Relaxed point defects in TaMoN2 (Pmmn)

Each is one defect in a periodic cell, named by the atoms that it adds and removes. Nearby atoms may have rearranged, and its site needn't be the most stable one. Unless it was free, the lattice is the bulk crystal's, which may come from another functional.

One N vacancy (Mo16N31Ta16), relaxed in r2SCAN:
63
Lattice="-5.8703 5.5806 5.0483 -5.8703 5.5806 -5.0483 -5.8703 -5.5806 -5.0483" pbc="T T T"
Mo -12.418 1.49 -7.12
Mo -9.596 1.49 -7.12
N -8.085 -2.787 -6.319
N -11.007 0.03 -6.334
N -8.061 -0.032 -6.315
N -13.956 2.8 -6.328
N -8.058 2.8 -6.328
Ta -9.545 -1.38 -5.473
Ta -6.606 -1.397 -5.464
Ta -12.445 4.106 -5.483
Ta -9.569 4.106 -5.483
Ta -15.403 4.186 -5.473
Ta -6.611 4.186 -5.473
Ta -8.086 1.395 -4.666
Ta -11.007 1.476 -4.697
N -6.615 -2.795 -3.815
N -9.536 -0.003 -3.797
N -6.629 0.027 -3.825
N -12.498 2.79 -3.775
N -9.516 2.79 -3.775
N -6.601 2.78 -3.804
N -15.408 5.57 -3.828
N -12.468 5.604 -3.786
N -9.546 5.604 -3.786
N -6.605 5.57 -3.828
Mo -8.071 -1.393 -2.967
Mo -13.953 4.189 -2.958
Mo -11.007 4.188 -2.967
Mo -8.06 4.189 -2.958
Mo -5.137 4.196 -2.966
Mo -5.137 -1.514 -2.917
Mo -12.467 1.395 -2.104
Mo -9.547 1.395 -2.104
Mo -6.603 1.374 -2.107
Mo -3.67 1.374 -2.107
Mo -12.459 6.975 -2.108
Mo -9.555 6.975 -2.108
N -5.137 -0.065 -1.299
N -11.007 -0.013 -1.275
N -8.096 0.005 -1.29
N -2.177 0.005 -1.29
N -11.007 2.795 -1.266
N -8.059 2.794 -1.271
N -5.137 2.795 -1.281
N -8.082 5.549 -1.266
N -11.007 5.565 -1.254
N -11.007 8.385 -1.26
Ta -9.537 4.184 -0.416
Ta -6.598 4.201 -0.425
Ta -11.007 1.386 0.406
Ta -8.068 1.381 0.401
Ta -5.137 1.369 0.384
Ta -2.205 1.381 0.401
Ta -11.007 6.969 0.408
Ta -8.057 6.975 0.382
N -9.528 2.786 1.233
N -6.599 2.772 1.229
N -3.674 2.772 1.229
N -9.515 5.608 1.224
N -9.542 8.361 1.245
N -6.607 5.578 1.252
Mo -8.073 4.188 2.082
Mo -5.137 4.183 2.073
